Relaxed surfaces of NbSe2Br2 (C2/m)

Miller indices refer to the conventional cell with roughly a = 6.7 Å, b = 11.8 Å, c = 7.2 Å, beta = 114.8°. A slab's termination, or an adsorbate's site, needn't be the most stable one. Unless it was free, the lattice is the bulk crystal's, which may come from another functional.

A (001) slab (8 Br, 4 Nb and 8 Se atoms), relaxed in r2SCAN+rVV10:
20
Lattice="6.6661 0 0 3.333 5.8486 0 0 0 25.7515" pbc="T T F"
Se 3.954 0 7.381
Br 6.123 2.431 8.028
Br 2.79 3.418 8.028
Se 2.072 0 8.675
Nb 4.039 1.468 9.563
Nb 7.372 4.381 9.563
Se 6.011 0 10.453
Br 1.952 2.437 11.094
Br 5.285 3.411 11.094
Se 4.132 0 11.749
Se 1.317 0 14.002
Br 3.497 2.437 14.658
Br 6.83 3.411 14.658
Se 6.104 0 15.299
Nb 1.41 1.468 16.188
Nb 4.743 4.381 16.188
Se 3.377 0 17.077
Br 5.992 2.431 17.723
Br 2.659 3.418 17.723
Se 1.495 0 18.371

A (11-2) slab (16 Br, 8 Nb and 16 Se atoms), relaxed in r2SCAN+rVV10:
40
Lattice="6.7316 0 0 1.4316 11.4053 0 0 0 28.3061" pbc="T T F"
Se 6.669 1.014 7.324
Br 3.186 0.395 7.589
Br 5.955 8.635 7.944
Se 2.405 9.483 8.862
Nb 6.841 10.794 8.936
Se 5.82 1.96 9.244
Br 2.361 3.165 9.441
Nb 1.285 0.578 9.556
Se 3.393 6.087 10.702
Br 6.572 5.154 10.827
Br 5.02 11.003 10.841
Se 1.567 10.034 10.929
Nb 2.149 4.162 12.003
Br 1.035 1.617 12.078
Se 4.397 2.842 12.134
Se 2.457 6.657 12.706
Nb 4.703 5.334 12.859
Br 5.792 7.88 12.853
Br 7.008 4.347 14.029
Se 3.474 3.394 14.149
Se 6.819 10.774 14.157
Br 3.285 9.821 14.277
Nb 5.59 8.834 15.448
Br 4.501 6.288 15.453
Se 1.105 7.511 15.6
Br 1.095 1.145 16.228
Se 5.896 11.326 16.172
Nb 1.413 10.006 16.303
Se 1.994 4.134 17.377
Br 5.273 3.164 17.465
Br 3.721 9.014 17.479
Se 6.9 8.081 17.604
Nb 0.845 2.185 18.75
Br 7.932 11.003 18.865
Se 3.042 0.803 19.062
Nb 3.452 3.374 19.37
Se 1.156 4.685 19.444
Br 4.338 5.533 20.362
Br 5.675 2.368 20.717
Se 2.192 1.749 20.982

A (111) slab (16 Br, 8 Nb and 16 Se atoms), relaxed in r2SCAN+rVV10:
40
Lattice="6.7316 0 0 -2.1299 10.4303 0 0 0 29.3196" pbc="T T F"
Br 2.687 3.781 7.203
Se 4.901 0.216 7.381
Se 5.757 2.345 7.481
Br 1.644 0.031 8.29
Nb 3.461 1.906 8.716
Nb 6.056 0.924 9.65
Br 3.675 8.628 9.881
Br 1.223 2.835 10.1
Se 4.705 2.901 10.783
Se 3.854 0.779 11.047
Se -0.648 6.097 11.068
Se 0.272 8.188 11.06
Br 2.88 5.975 11.997
Br 0.389 0.266 12.131
Nb 4.756 7.967 12.367
Nb 0.575 6.839 13.28
Br 0.386 4.101 13.558
Br 2.45 8.842 13.623
Se 5.056 6.626 14.592
Se -0.75 8.712 14.574
Se 2.784 1.624 14.746
Se 3.71 3.709 14.728
Br 6.316 1.493 15.696
Br 1.649 6.235 15.762
Nb 1.459 3.496 16.039
Nb 4.01 2.368 16.952
Br 1.645 10.069 17.189
Br -0.846 4.361 17.323
Se 1.762 2.147 18.26
Se 2.682 4.238 18.252
Se -1.819 9.556 18.272
Se 4.061 7.435 18.537
Br 0.812 7.501 19.219
Br 5.091 1.707 19.438
Nb 2.71 9.412 19.67
Nb -1.427 8.429 20.604
Br 0.39 10.305 21.03
Se 3.009 7.99 21.839
Se 3.865 10.119 21.939
Br -0.652 6.554 22.116

A (001) slab (12 Br, 6 Nb and 12 Se atoms), relaxed in r2SCAN+rVV10 with the first 10 atoms held:
30
Lattice="6.6661 0 0 3.333 5.8486 0 0 0 32.3536" pbc="T T F"
Se 1.316 0 13.992
Br 3.498 2.436 14.646
Br 6.831 3.412 14.646
Se 6.104 0 15.29
Nb 1.41 1.469 16.177
Nb 4.743 4.379 16.177
Se 3.383 0 17.063
Br 5.989 2.436 17.708
Br 2.656 3.412 17.708
Se 1.504 0 18.361
Se 3.954 0 7.381
Br 6.123 2.431 8.028
Br 2.79 3.418 8.028
Se 2.072 0 8.675
Nb 4.039 1.468 9.563
Nb 7.372 4.381 9.563
Se 6.011 0 10.453
Br 1.952 2.437 11.094
Br 5.285 3.411 11.094
Se 4.132 0 11.749
Se 5.355 0 20.605
Br 7.535 2.437 21.26
Br 4.202 3.411 21.26
Se 3.476 0 21.901
Nb 5.448 1.468 22.79
Nb 8.781 4.381 22.79
Se 0.749 0 23.679
Br 3.364 2.431 24.325
Br 6.697 3.418 24.325
Se 5.533 0 24.973
